Relaxed point defects in N2S3O2 (C2/c)

Each is one defect in a periodic cell, named by the atoms that it adds and removes. Nearby atoms may have rearranged, and its site needn't be the most stable one. Unless it was free, the lattice is the bulk crystal's, which may come from another functional.

One N vacancy (N15O16S24, charge +1), loosely relaxed in r2SCAN+rVV10:
55
Lattice="-7.3335 -2.2511 -6.3516 8.1503 -6.7533 0.0287 -0.8168 -9.0044 6.3229" pbc="T T T"
O -4.714 -4.234 -5.676
S 0.582 -7.176 -4.666
N -0.464 -8.422 -4.414
S -1.944 -8.201 -4.004
O -2.349 -6.822 -3.764
O -4.914 -4.392 -2.637
S 2.894 -9.727 -2.499
O 3.237 -6.655 -2.525
O -4.891 -8.974 -2.443
S -5.261 -7.557 -2.42
N 1.433 -9.414 -2.051
N -6.705 -7.215 -2.005
N 1.441 -4.952 -1.83
S 0.312 -10.494 -1.619
S 0.272 -6.065 -1.569
S 0.31 -15.062 -1.544
N -0.947 -14.045 -1.309
N -0.931 -9.488 -1.321
N -0.966 -5.053 -1.249
S -2.355 -14.457 -0.854
S -2.345 -9.939 -0.876
O 5.322 -9.156 -0.779
S 5.666 -7.731 -0.79
S -2.39 -5.455 -0.831
O -2.546 -11.37 -0.681
O -2.675 -6.886 -0.679
O 2.766 -11.242 0.563
S 2.466 -12.654 0.821
O -5.661 -9.777 0.777
O 2.731 -6.64 0.755
S 2.404 -3.428 0.839
S 2.432 -8.074 0.856
S 1.355 -17.393 1.141
N 0.996 -3.893 1.243
N 1.04 -13.014 1.273
N 1.002 -8.476 1.26
S -0.166 -11.942 1.551
S -0.205 -7.44 1.629
S -0.255 -2.897 1.552
N -1.365 -12.998 1.88
N 6.733 -10.75 1.914
N -1.399 -8.528 1.871
S -2.816 -12.658 2.269
S 5.298 -10.394 2.347
S -2.842 -8.196 2.298
O -3.178 -11.247 2.413
O 5.016 -8.959 2.503
O 4.993 -13.541 2.598
O 2.323 -11.173 3.776
S 2.074 -14.26 4.08
S 1.993 -9.79 4.14
N 0.537 -9.497 4.544
S -0.666 -10.606 4.668
N -1.86 -9.597 5.124
O 4.76 -13.623 5.818

One N vacancy (N15O16S24, charge -1), loosely relaxed in r2SCAN+rVV10:
55
Lattice="-7.3335 -2.2511 -6.3516 8.1503 -6.7533 0.0287 -0.8168 -9.0044 6.3229" pbc="T T T"
O -4.695 -4.23 -5.746
S 0.669 -7.193 -4.738
N -0.328 -8.441 -4.402
S -1.835 -8.192 -4.079
O -2.241 -6.771 -4.031
O -5.174 -4.503 -2.696
O -4.922 -9.081 -2.427
S -5.257 -7.654 -2.418
S 2.707 -9.848 -2.308
S 2.863 -5.644 -2.282
N -6.696 -7.299 -1.994
N 1.43 -5.101 -2.012
O 3.053 -7.059 -1.939
N 1.268 -9.542 -1.825
S 0.321 -15.159 -1.554
S 0.083 -10.646 -1.642
S 0.244 -6.157 -1.579
N -0.988 -5.119 -1.369
N -0.918 -14.15 -1.221
N -1.13 -9.669 -1.184
S -2.433 -5.503 -0.983
S -2.335 -14.628 -0.854
O -2.779 -11.595 -0.781
S -2.535 -10.14 -0.755
S 5.782 -7.798 -0.828
O -2.713 -6.936 -0.782
O 5.506 -9.236 -0.749
O 2.752 -11.084 0.703
S 2.423 -3.424 0.733
S 2.401 -12.504 0.837
S 2.474 -7.867 0.869
O 2.718 -6.427 0.95
N 0.952 -12.843 1.213
N 1.051 -8.342 1.212
N 1.017 -3.88 1.161
S 1.881 -16.867 1.418
S -0.248 -11.791 1.526
S -0.209 -2.865 1.507
O 2.541 -15.49 1.622
S -0.157 -7.31 1.602
N -1.439 -12.855 1.85
N 6.793 -10.711 1.917
N -1.336 -8.391 1.918
S -2.892 -12.519 2.216
O -3.249 -11.1 2.348
S 5.35 -10.363 2.327
S -2.787 -8.019 2.282
O 5.063 -13.338 2.395
O 5.007 -8.938 2.381
O 2.374 -11.412 3.84
S 2.059 -9.981 3.955
N 0.619 -9.613 4.345
S -0.571 -10.686 4.667
N -1.76 -9.639 5.049
O 4.767 -13.823 5.507

One O vacancy (N16O15S24, charge +2), loosely relaxed in r2SCAN+rVV10:
55
Lattice="-7.3335 -2.2511 -6.3516 8.1503 -6.7533 0.0287 -0.8168 -9.0044 6.3229" pbc="T T T"
O -4.593 -4.492 -5.736
N 1.724 -8.531 -5.203
S 0.584 -7.465 -4.728
N -0.652 -8.512 -4.504
S -2.082 -3.678 -4.098
S -2.061 -8.119 -4.025
O -2.279 -6.706 -3.692
O -5.008 -9.042 -2.43
O -4.928 -4.439 -2.427
S 2.848 -9.779 -2.322
S -5.321 -7.616 -2.277
N 1.427 -5.208 -2.063
N 1.401 -9.444 -1.911
N -6.768 -7.249 -1.881
S 0.178 -15.063 -1.563
S 0.184 -6.096 -1.586
S 0.222 -10.503 -1.519
N -1.023 -13.996 -1.3
N -0.988 -9.428 -1.28
N -0.928 -4.943 -1.291
S -2.488 -14.327 -0.948
S -2.405 -9.803 -0.807
S 5.706 -7.539 -0.84
S -2.37 -5.24 -0.807
O 5.408 -8.95 -0.563
O -2.723 -6.641 -0.604
O -2.655 -11.217 -0.509
O 2.82 -6.852 0.411
S 2.408 -3.668 0.699
O 2.756 -11.319 0.818
S -5.784 -10.398 0.765
O -5.434 -8.979 0.91
S 2.51 -8.22 0.862
S 2.427 -12.734 0.951
N 0.974 -4.006 1.165
N 0.945 -13.073 1.305
N 1.076 -8.509 1.348
S -0.113 -7.406 1.523
S -0.154 -2.908 1.585
S -0.216 -12.02 1.654
N -1.461 -13.059 1.813
N 6.759 -10.685 1.893
N -1.327 -8.415 1.922
S -2.76 -8.013 2.322
O 5.083 -13.338 2.433
S 5.348 -10.3 2.376
O -3.152 -11.282 2.567
O 5.107 -8.887 2.672
S 1.963 -14.676 3.679
O 2.172 -11.471 3.887
S 1.992 -10.022 4.017
N 0.577 -9.548 4.402
S -0.663 -10.56 4.712
N -1.829 -9.46 4.985
O 4.496 -13.486 5.601

One O vacancy (N16O15S24, charge +1, atomic moments summing to 0.7 μB), loosely relaxed in r2SCAN+rVV10:
55
Lattice="-7.3335 -2.2511 -6.3516 8.1503 -6.7533 0.0287 -0.8168 -9.0044 6.3229" pbc="T T T"
O -4.584 -4.393 -5.672
N 1.773 -8.494 -5.229
S 0.636 -7.448 -4.704
N -0.599 -8.501 -4.515
S -2.017 -8.13 -4.049
O -2.246 -6.731 -3.661
O -4.978 -9.067 -2.507
S 2.733 -5.698 -2.488
S -5.3 -7.637 -2.392
O -4.907 -4.452 -2.436
S 2.865 -9.793 -2.318
N -6.733 -7.275 -1.965
N 1.344 -5.304 -1.977
N 1.41 -9.463 -1.928
S 0.234 -15.095 -1.574
S 0.234 -10.536 -1.556
S 0.066 -6.153 -1.574
N -0.971 -14.035 -1.27
N -0.983 -9.48 -1.272
N -1.014 -4.982 -1.252
S -2.408 -14.393 -0.856
S -2.411 -9.865 -0.841
S 5.726 -7.632 -0.844
S -2.457 -5.274 -0.767
O -2.695 -11.287 -0.632
O 5.398 -9.046 -0.598
O -2.816 -6.674 -0.583
O 2.768 -6.792 0.452
S -5.743 -10.342 0.734
S 2.428 -3.573 0.697
O 2.746 -11.209 0.755
S 2.397 -12.628 0.89
O -5.401 -8.932 0.947
S 2.46 -8.174 0.863
N 0.997 -3.957 1.127
N 0.944 -12.962 1.279
N 1.026 -8.469 1.327
S -0.167 -7.374 1.534
S -0.235 -11.882 1.601
S -0.153 -2.889 1.576
N -1.457 -12.924 1.896
N 6.777 -10.689 1.894
N -1.375 -8.396 1.942
S -2.902 -12.566 2.28
S 5.361 -10.297 2.358
S -2.792 -7.998 2.38
O 5.053 -13.321 2.484
O -3.225 -11.144 2.466
O 5.105 -8.874 2.596
O 2.227 -11.567 3.927
S 2.014 -10.116 4.002
N 0.601 -9.64 4.381
S -0.632 -10.646 4.74
N -1.805 -9.551 5.013
O 4.614 -13.565 5.685

One O vacancy (N16O15S24, charge -1, atomic moments summing to 0.6 μB), loosely relaxed in r2SCAN+rVV10:
55
Lattice="-7.3335 -2.2511 -6.3516 8.1503 -6.7533 0.0287 -0.8168 -9.0044 6.3229" pbc="T T T"
O -4.65 -4.484 -5.758
N 1.837 -8.437 -5.122
S 0.711 -7.336 -4.698
N -0.523 -8.346 -4.372
S -1.952 -7.899 -3.993
O -2.218 -6.454 -3.989
S 3.078 -6.13 -2.514
O -4.956 -4.715 -2.456
O -5.095 -9.251 -2.388
S 2.891 -10.037 -2.338
S -5.31 -7.801 -2.321
N 1.467 -9.648 -1.919
N -6.729 -7.334 -1.943
N 1.806 -5.314 -1.904
S 0.195 -15.104 -1.557
S 0.481 -6.247 -1.603
S 0.259 -10.681 -1.546
N -0.979 -14.003 -1.266
N -0.643 -5.126 -1.292
N -0.909 -9.592 -1.226
S -2.134 -5.423 -0.962
S -2.426 -14.376 -0.883
S -2.366 -9.903 -0.851
O -2.519 -6.853 -0.89
O -2.737 -11.32 -0.724
S 5.534 -7.588 -0.722
O 5.2 -9.023 -0.636
O -5.333 -8.936 0.623
S -5.694 -10.357 0.717
S 2.346 -3.663 0.689
O 2.702 -11.172 0.821
S 2.369 -12.598 0.943
O 2.694 -6.685 0.921
S 2.353 -8.109 0.993
N 0.921 -3.984 1.185
N 0.914 -12.947 1.298
N 0.886 -8.458 1.316
S -0.257 -11.853 1.61
S -0.278 -7.345 1.585
S -0.192 -2.848 1.565
N -1.489 -12.869 1.904
N 6.699 -10.577 1.93
N -1.508 -8.354 1.955
S -2.925 -12.477 2.293
S 5.292 -10.115 2.347
S -2.919 -7.863 2.339
O 5.054 -13.162 2.398
O -3.211 -11.039 2.443
O 5.086 -8.665 2.492
O 2.102 -11.476 3.897
S 1.837 -10.044 4.07
N 0.4 -9.623 4.437
S -0.857 -10.615 4.732
N -1.99 -9.508 5.123
O 4.61 -13.551 5.613

One interstitial N atom (N17O16S24, charge +1), loosely relaxed in r2SCAN+rVV10:
57
Lattice="-7.3335 -2.2511 -6.3516 8.1503 -6.7533 0.0287 -0.8168 -9.0044 6.3229" pbc="T T T"
O -4.612 -4.76 -5.686
N 1.774 -8.807 -5.134
S 0.802 -7.465 -4.849
N -0.52 -8.399 -4.617
S -1.901 -7.963 -4.111
O -2.094 -6.554 -3.799
O 3.191 -6.984 -2.504
S 2.958 -10.15 -2.39
S 2.904 -5.548 -2.374
O -5.001 -4.85 -2.417
N 1.535 -9.659 -2.064
N 1.471 -5.164 -1.958
O -5.253 -9.256 -1.901
S -5.542 -7.811 -1.928
N 1.131 -14.148 -1.687
S 0.29 -10.642 -1.694
S 0.27 -6.209 -1.617
S -0.134 -15.105 -1.468
N -0.869 -9.518 -1.471
N -1.263 -13.961 -1.204
N -0.902 -5.14 -1.237
S -2.324 -9.847 -1.082
O -2.649 -11.261 -0.858
S -2.708 -14.268 -0.762
S 5.702 -7.831 -0.806
S -2.33 -5.483 -0.78
O 5.408 -9.266 -0.749
O -2.684 -6.903 -0.671
O 2.737 -10.952 0.677
S 2.433 -8.126 0.743
O 2.773 -6.702 0.712
S -5.053 -9.687 0.776
O 2.277 -15.236 0.903
S 2.41 -12.357 0.936
N -5.938 -11.01 0.93
S 2.387 -3.889 1.031
N 1.004 -8.491 1.187
N 0.959 -12.716 1.286
N 0.929 -4.164 1.448
S -0.296 -11.711 1.5
S -0.126 -7.395 1.629
S -0.222 -3.005 1.566
N -1.438 -12.814 1.867
N -1.372 -8.417 1.899
N 6.67 -10.7 2.017
S -2.874 -12.472 2.312
O 5.051 -8.739 2.331
O -3.202 -11.043 2.426
S 5.258 -10.193 2.352
S -2.773 -8.003 2.375
O 5.14 -13.33 2.656
O 2.321 -11.424 3.826
S 1.992 -10.003 4.009
N 0.548 -9.67 4.415
S -0.645 -10.738 4.705
N -1.838 -9.684 5.079
O 4.313 -13.43 5.815

One interstitial N atom (N17O16S24, charge -1), loosely relaxed in r2SCAN+rVV10:
57
Lattice="-7.3335 -2.2511 -6.3516 8.1503 -6.7533 0.0287 -0.8168 -9.0044 6.3229" pbc="T T T"
O -4.591 -4.667 -5.889
N 1.625 -8.859 -4.972
S 0.581 -7.431 -4.763
N -0.695 -8.362 -4.387
S -2.113 -7.891 -4.022
O -2.355 -6.43 -4.01
O -5.06 -4.653 -2.559
O -5.061 -9.124 -2.471
O 3.231 -6.972 -2.375
S 2.875 -9.973 -2.297
S -5.384 -7.698 -2.34
N 1.409 -5.188 -2.151
N 1.461 -9.552 -1.867
N -6.823 -7.345 -1.925
S 0.253 -6.24 -1.656
S 0.152 -15.18 -1.567
S 0.243 -10.615 -1.623
N -0.939 -5.193 -1.323
N -1.035 -14.147 -1.158
N -0.942 -9.562 -1.249
S -2.372 -9.979 -0.862
S -2.39 -5.554 -0.934
S -2.477 -14.522 -0.773
O -2.638 -11.421 -0.78
O -2.703 -6.991 -0.811
S 5.712 -7.779 -0.689
O 5.43 -9.219 -0.62
O 2.829 -10.952 0.67
O 2.645 -6.662 0.707
S 2.355 -3.799 0.734
S 2.415 -12.36 0.79
S -5.23 -9.652 0.91
S 2.376 -8.09 0.879
O 2.083 -15.165 1.119
N -6.107 -10.979 1.086
N 0.968 -12.645 1.198
N 0.918 -4.053 1.23
N 0.944 -8.48 1.294
S -0.226 -2.931 1.548
S -0.24 -11.659 1.593
S -0.24 -7.385 1.565
N -1.399 -12.782 1.874
N 6.706 -10.678 2.01
N -1.429 -8.401 2.025
S -2.824 -12.457 2.348
O 5.038 -13.261 2.409
S 5.288 -10.248 2.422
S -2.843 -7.949 2.442
O 5.013 -8.806 2.46
O -3.128 -11.041 2.596
S 2.034 -14.57 3.782
O 2.316 -11.312 3.825
S 1.994 -9.905 4.102
N 0.555 -9.57 4.523
S -0.639 -10.649 4.775
N -1.836 -9.621 5.177
O 4.506 -13.696 5.546

One interstitial S atom (N16O16S25, charge +2), loosely relaxed in r2SCAN+rVV10:
57
Lattice="-7.3335 -2.2511 -6.3516 8.1503 -6.7533 0.0287 -0.8168 -9.0044 6.3229" pbc="T T T"
O -4.681 -4.392 -5.534
N -0.864 -8.218 -4.472
S -0.329 -6.681 -4.348
S -2.361 -8.367 -4.003
O -2.934 -7.097 -3.551
O -5.147 -9.06 -2.624
S 2.841 -5.613 -2.389
S 2.915 -10.078 -2.322
S -5.444 -7.659 -2.33
O 3.191 -7.027 -2.337
O -4.988 -4.769 -2.332
N 1.484 -9.606 -2.003
N 1.401 -5.213 -1.98
N -6.892 -7.344 -1.877
S 0.069 -15.19 -1.687
S 0.271 -10.621 -1.617
N -0.929 -9.533 -1.477
S 0.229 -6.208 -1.475
N -0.948 -5.126 -1.204
N -1.104 -14.226 -1.142
S -2.374 -9.894 -1.053
S -2.546 -14.637 -0.757
O 5.572 -9.265 -0.769
S 5.777 -7.816 -0.829
S -2.398 -5.451 -0.76
O -2.635 -11.298 -0.711
O -2.749 -6.862 -0.627
O -4.859 -9.293 0.294
S -5.425 -10.578 0.705
O 2.708 -6.644 0.694
O 2.869 -11.003 0.761
S 2.417 -8.083 0.79
S 2.437 -12.396 0.896
S 2.407 -3.587 0.863
S 0.689 -15.676 1.145
N 1.229 -17.207 1.211
N 0.984 -8.474 1.206
N 0.976 -12.655 1.286
N 0.987 -4.028 1.267
S -0.213 -11.583 1.592
S -0.211 -7.431 1.568
S -0.207 -2.97 1.612
N -1.427 -8.484 1.853
N -1.374 -12.655 1.977
N 6.773 -10.793 2.019
S -2.842 -8.053 2.294
S -2.834 -12.4 2.375
O -3.284 -11.004 2.431
S 5.339 -10.386 2.411
O 5.059 -8.946 2.444
O 5.086 -13.367 2.495
O 2.357 -11.383 3.957
S 2.088 -9.946 4.081
N 0.643 -9.551 4.484
S -0.545 -10.623 4.782
N -1.768 -9.59 5.106
O 4.44 -13.799 5.479

One interstitial S atom (N16O16S25, charge -2), loosely relaxed in r2SCAN+rVV10:
57
Lattice="-7.3335 -2.2511 -6.3516 8.1503 -6.7533 0.0287 -0.8168 -9.0044 6.3229" pbc="T T T"
O -4.74 -4.182 -5.656
N 1.794 -8.349 -5.016
S 0.577 -7.325 -4.689
O -2.362 -6.532 -4.585
N -0.641 -8.411 -4.542
S -2.108 -7.968 -4.406
S -2.236 -3.573 -4.063
O -5.047 -4.626 -2.62
S 2.76 -9.987 -2.283
S -5.171 -7.693 -2.223
O -4.942 -9.138 -2.067
O -1.995 -7.524 -2.093
O 3.221 -7.065 -2.136
S 3.048 -5.581 -2.082
N -6.619 -7.238 -1.923
N 1.343 -9.719 -1.762
S -2.273 -6.074 -1.785
N 1.561 -5.155 -1.822
S 0.389 -15.083 -1.461
S 0.179 -10.837 -1.508
S 0.43 -6.248 -1.543
N -0.91 -5.312 -1.455
N -0.851 -14.07 -1.136
N -0.982 -9.855 -0.954
S -2.257 -14.651 -0.871
O -2.867 -11.574 -0.765
O 5.411 -9.341 -0.772
S 5.693 -7.902 -0.847
S -2.433 -10.177 -0.6
S -3.499 -6.227 -0.088
S 2.34 -3.375 0.776
S 2.311 -7.828 0.886
S -5.735 -10.09 1.015
O 2.616 -6.383 0.956
O 2.575 -15.382 1.086
O 2.364 -10.928 1.238
N 0.923 -3.783 1.209
N 0.866 -8.215 1.275
S 2.289 -12.381 1.465
N 0.845 -12.915 1.566
S -0.428 -11.902 1.633
S -0.264 -2.722 1.56
S -0.253 -7.121 1.693
N -1.614 -12.982 1.888
N -1.542 -8.116 1.899
N 6.702 -10.527 1.96
S -2.944 -7.512 2.166
S 5.265 -10.122 2.328
O 4.988 -8.679 2.348
O -3.27 -11.129 2.437
O 5.19 -12.928 2.819
O 2.316 -11.448 4.115
S 1.993 -10.014 4.052
N 0.526 -9.647 4.348
S -0.627 -10.751 4.687
N -1.854 -9.744 5.03
O 5.01 -13.863 5.454

One interstitial S atom (N16O16S25, charge +1, atomic moments summing to 0.7 μB), loosely relaxed in r2SCAN+rVV10:
57
Lattice="-7.3335 -2.2511 -6.3516 8.1503 -6.7533 0.0287 -0.8168 -9.0044 6.3229" pbc="T T T"
O -4.659 -4.421 -5.555
N -0.865 -8.204 -4.473
S -0.361 -6.658 -4.372
S -2.358 -8.378 -4.023
O -2.944 -7.095 -3.619
O -5.137 -9.112 -2.632
S 2.912 -10.071 -2.354
S 2.84 -5.55 -2.368
O -4.978 -4.762 -2.389
S -5.416 -7.71 -2.313
O 3.193 -6.969 -2.341
N 1.48 -9.63 -2.006
N -6.87 -7.375 -1.917
N 1.411 -5.156 -1.931
S 0.049 -15.182 -1.769
S 0.277 -10.657 -1.61
N -0.926 -9.577 -1.41
S 0.261 -6.181 -1.414
N -1.094 -14.17 -1.217
N -0.952 -5.126 -1.181
S -2.367 -9.922 -0.985
S -2.526 -14.559 -0.796
S 5.753 -7.794 -0.787
S -2.4 -5.481 -0.775
O -2.648 -11.332 -0.689
O 5.519 -9.24 -0.716
O -2.706 -6.901 -0.602
O -4.85 -9.289 0.38
O 2.883 -10.991 0.726
O 2.657 -6.634 0.675
S 2.457 -12.387 0.834
S -5.436 -10.582 0.75
S 2.397 -8.077 0.766
S 2.403 -3.612 0.836
N 1.225 -17.205 1.241
S 0.695 -15.662 1.194
N 1.003 -12.644 1.246
N 0.972 -8.484 1.19
N 0.977 -4.023 1.244
S -0.18 -11.583 1.599
S -0.224 -7.438 1.562
S -0.209 -2.964 1.613
N -1.434 -8.481 1.899
N -1.33 -12.672 1.978
N 6.764 -10.787 2.001
S -2.857 -8.063 2.32
S -2.78 -12.422 2.409
S 5.328 -10.402 2.402
O 5.035 -13.377 2.461
O -3.215 -11.026 2.504
O 5.042 -8.964 2.47
O 2.353 -11.376 3.917
S 2.056 -9.943 4.037
N 0.617 -9.568 4.452
S -0.567 -10.637 4.782
N -1.786 -9.606 5.129
O 4.445 -13.726 5.491

One interstitial S atom (N16O16S25, charge -1, atomic moments summing to 0.7 μB), loosely relaxed in r2SCAN+rVV10:
57
Lattice="-7.3335 -2.2511 -6.3516 8.1503 -6.7533 0.0287 -0.8168 -9.0044 6.3229" pbc="T T T"
O -4.691 -4.164 -5.628
N 1.817 -8.339 -5.065
S 0.59 -7.327 -4.713
N -0.605 -8.431 -4.52
O -2.347 -6.571 -4.461
S -2.076 -8.01 -4.355
S -2.238 -3.564 -3.983
O -5.012 -4.633 -2.65
S 2.79 -9.993 -2.326
S -5.257 -7.734 -2.306
O -5.001 -9.177 -2.207
O 3.184 -6.966 -2.249
S 2.982 -5.507 -2.147
O -2.003 -7.558 -1.911
N -6.687 -7.287 -1.935
N 1.379 -9.732 -1.78
N 1.518 -5.081 -1.811
S -2.314 -6.117 -1.677
S 0.377 -6.195 -1.589
S 0.308 -15.117 -1.479
S 0.241 -10.878 -1.501
N -0.921 -5.31 -1.281
N -0.908 -14.091 -1.12
N -0.948 -9.91 -0.993
S 5.717 -7.841 -0.886
S -2.321 -14.62 -0.8
O -2.816 -11.64 -0.76
O 5.454 -9.281 -0.784
S -2.402 -10.232 -0.655
S -3.5 -6.004 -0.096
S 2.373 -3.355 0.785
O 2.592 -15.376 0.932
S -5.737 -10.08 0.88
S 2.345 -7.868 0.884
O 2.64 -6.423 0.865
O 2.316 -10.861 1.249
N 0.954 -3.771 1.202
N 0.902 -8.244 1.27
S 2.251 -12.318 1.417
N 0.825 -12.879 1.572
S -0.243 -2.728 1.571
S -0.453 -11.875 1.686
S -0.222 -7.146 1.684
N -1.507 -8.152 1.838
N -1.611 -12.976 1.993
N 6.731 -10.551 1.954
S -2.905 -7.644 2.229
S 5.291 -10.163 2.327
O -3.295 -11.119 2.412
O 4.998 -8.724 2.375
O 5.149 -13.058 2.853
O 2.318 -11.457 4.121
S 2.028 -10.015 4.075
N 0.569 -9.618 4.375
S -0.599 -10.701 4.723
N -1.825 -9.671 5.014
O 4.867 -13.827 5.522

One interstitial O atom (N16O17S24, charge +2), loosely relaxed in r2SCAN+rVV10:
57
Lattice="-7.3335 -2.2511 -6.3516 8.1503 -6.7533 0.0287 -0.8168 -9.0044 6.3229" pbc="T T T"
O -4.677 -4.427 -5.65
N 1.947 -8.527 -5.116
S 0.832 -7.487 -4.582
N -0.43 -8.494 -4.435
S -1.875 -8.123 -4.029
O -2.129 -6.741 -3.622
O -5.066 -9.175 -2.569
O -4.867 -4.821 -2.551
S 2.892 -10.166 -2.378
S -5.252 -7.75 -2.288
O 3.245 -6.498 -2.244
O 2.213 -7.392 -2.105
N 1.437 -9.875 -2
N -6.671 -7.327 -1.844
N 1.31 -4.84 -1.809
S 0.193 -10.835 -1.659
S 0.237 -15.113 -1.585
S 0.144 -5.882 -1.503
N -0.937 -9.677 -1.428
N -0.943 -14.046 -1.254
N -1.07 -4.814 -1.298
S -2.391 -9.9 -0.981
S -2.388 -14.362 -0.816
S 5.708 -7.612 -0.755
S -2.49 -5.222 -0.828
O -2.795 -11.276 -0.686
O 5.432 -9.035 -0.542
O -2.679 -6.626 -0.487
S 2.395 -7.958 0.538
O 2.738 -11.219 0.596
S -5.591 -10.438 0.694
O -5.211 -9.023 0.676
O 2.744 -6.55 0.717
S 2.455 -12.633 0.869
N 0.95 -8.37 0.915
S 2.436 -3.592 0.998
N 1.02 -12.984 1.308
N 0.991 -4.007 1.365
S -0.189 -11.913 1.546
S -0.192 -7.369 1.486
S -0.254 -2.983 1.575
N -1.392 -8.438 1.741
N -1.394 -12.962 1.865
N 6.708 -10.816 1.868
S -2.837 -12.606 2.266
S 5.258 -10.468 2.291
S -2.795 -8.149 2.311
O -3.153 -11.189 2.459
O 4.969 -9.055 2.523
O 5.032 -13.512 2.667
O 2.279 -11.253 3.82
S 1.942 -9.824 3.858
S 1.979 -13.923 4.202
N 0.506 -9.467 4.286
S -0.651 -10.53 4.704
N -1.854 -9.484 5.039
O 4.595 -13.523 5.724

One interstitial O atom (N16O17S24, charge -2), loosely relaxed in r2SCAN+rVV10:
57
Lattice="-7.3335 -2.2511 -6.3516 8.1503 -6.7533 0.0287 -0.8168 -9.0044 6.3229" pbc="T T T"
O -4.685 -4.251 -5.693
N 1.74 -8.326 -4.919
S 0.533 -7.29 -4.611
N -0.644 -8.364 -4.229
O -2.452 -6.56 -4.223
S -2.117 -7.97 -3.998
S -2.019 -3.614 -3.912
O -5.083 -4.675 -2.641
S 2.771 -10.021 -2.32
O -4.988 -9.211 -2.268
S -5.219 -7.758 -2.298
S 2.915 -5.554 -2.268
O 3.082 -7.046 -2.242
N 1.45 -5.055 -1.969
N -6.652 -7.311 -1.918
N 1.341 -9.708 -1.846
S 0.168 -10.819 -1.605
S 0.223 -6.011 -1.584
S 0.333 -15.129 -1.48
O -2.186 -7.291 -1.384
S -2.501 -5.815 -1.345
N -0.899 -14.097 -1.199
N -0.969 -5.029 -1.198
N -1.019 -9.831 -1.135
S -2.315 -14.59 -0.829
O -2.829 -11.6 -0.762
S 5.707 -7.774 -0.77
S -2.461 -10.172 -0.744
O 5.359 -9.194 -0.713
O -3.176 -5.495 -0.068
S 2.34 -7.86 0.739
S 2.376 -3.442 0.741
S 2.386 -12.381 0.922
O 2.483 -10.915 0.88
O 2.683 -6.436 0.854
O 2.638 -15.451 1.005
S -5.761 -10.15 1.095
N 0.908 -8.253 1.145
N 0.96 -3.853 1.177
N 0.973 -12.906 1.265
S -0.273 -11.91 1.588
S -0.251 -7.201 1.6
S -0.246 -2.826 1.554
N -1.431 -13.019 1.915
N 6.737 -10.656 1.937
N -1.448 -8.266 1.896
S 5.278 -10.314 2.266
O 4.936 -8.884 2.337
S -2.86 -7.935 2.406
O -3.056 -11.168 2.54
O 4.993 -13.285 2.73
O 2.344 -11.416 3.914
S 1.991 -9.993 3.963
N 0.546 -9.644 4.359
S -0.629 -10.717 4.73
N -1.818 -9.669 5.116
O 4.854 -13.791 5.634

One interstitial O atom (N16O17S24, charge +1, atomic moments summing to 0.8 μB), loosely relaxed in r2SCAN+rVV10:
57
Lattice="-7.3335 -2.2511 -6.3516 8.1503 -6.7533 0.0287 -0.8168 -9.0044 6.3229" pbc="T T T"
O -4.64 -4.282 -5.52
S -4.869 -5.725 -5.404
N 1.822 -8.434 -5.131
S 0.645 -7.397 -4.684
N -0.562 -8.474 -4.424
S -1.975 -8.09 -3.959
O -2.209 -6.662 -3.703
O -4.979 -4.905 -2.465
S 2.792 -10.242 -2.359
O -5.077 -9.248 -2.425
S -5.305 -7.804 -2.294
O 3.299 -6.639 -2.069
N 1.339 -9.913 -1.994
N -6.732 -7.368 -1.909
N 1.315 -4.976 -1.909
O 2.293 -7.515 -1.717
S 0.206 -15.179 -1.585
S 0.104 -10.891 -1.639
S 0.122 -5.968 -1.529
N -1.024 -9.748 -1.317
N -1.08 -4.876 -1.336
N -0.976 -14.115 -1.219
S -2.473 -10.038 -0.893
S -2.488 -5.283 -0.861
S -2.415 -14.46 -0.802
S 5.824 -7.658 -0.824
O -2.863 -11.446 -0.749
O 5.527 -9.085 -0.671
O -2.684 -6.697 -0.551
S 2.524 -7.855 0.535
O 2.702 -11.089 0.682
S 2.421 -12.523 0.846
S -5.71 -10.268 0.795
N 1.05 -8.304 0.844
O 2.833 -6.46 0.812
O -5.409 -8.832 0.875
N 0.988 -12.91 1.257
N 1.025 -3.938 1.251
S -0.212 -11.842 1.541
S -0.065 -7.323 1.462
S -0.211 -2.908 1.53
N -1.252 -8.383 1.728
N -1.412 -12.893 1.9
N 6.757 -10.747 1.859
S -2.686 -8.101 2.247
S -2.841 -12.487 2.292
S 5.311 -10.381 2.256
O -3.118 -11.05 2.399
O 4.988 -8.96 2.407
O 5.11 -13.467 2.57
S 2.064 -9.939 3.827
O 2.359 -11.382 3.855
S 1.989 -14.068 4.139
N 0.633 -9.547 4.233
S -0.53 -10.594 4.681
N -1.726 -9.531 5.007
O 4.557 -13.632 5.625
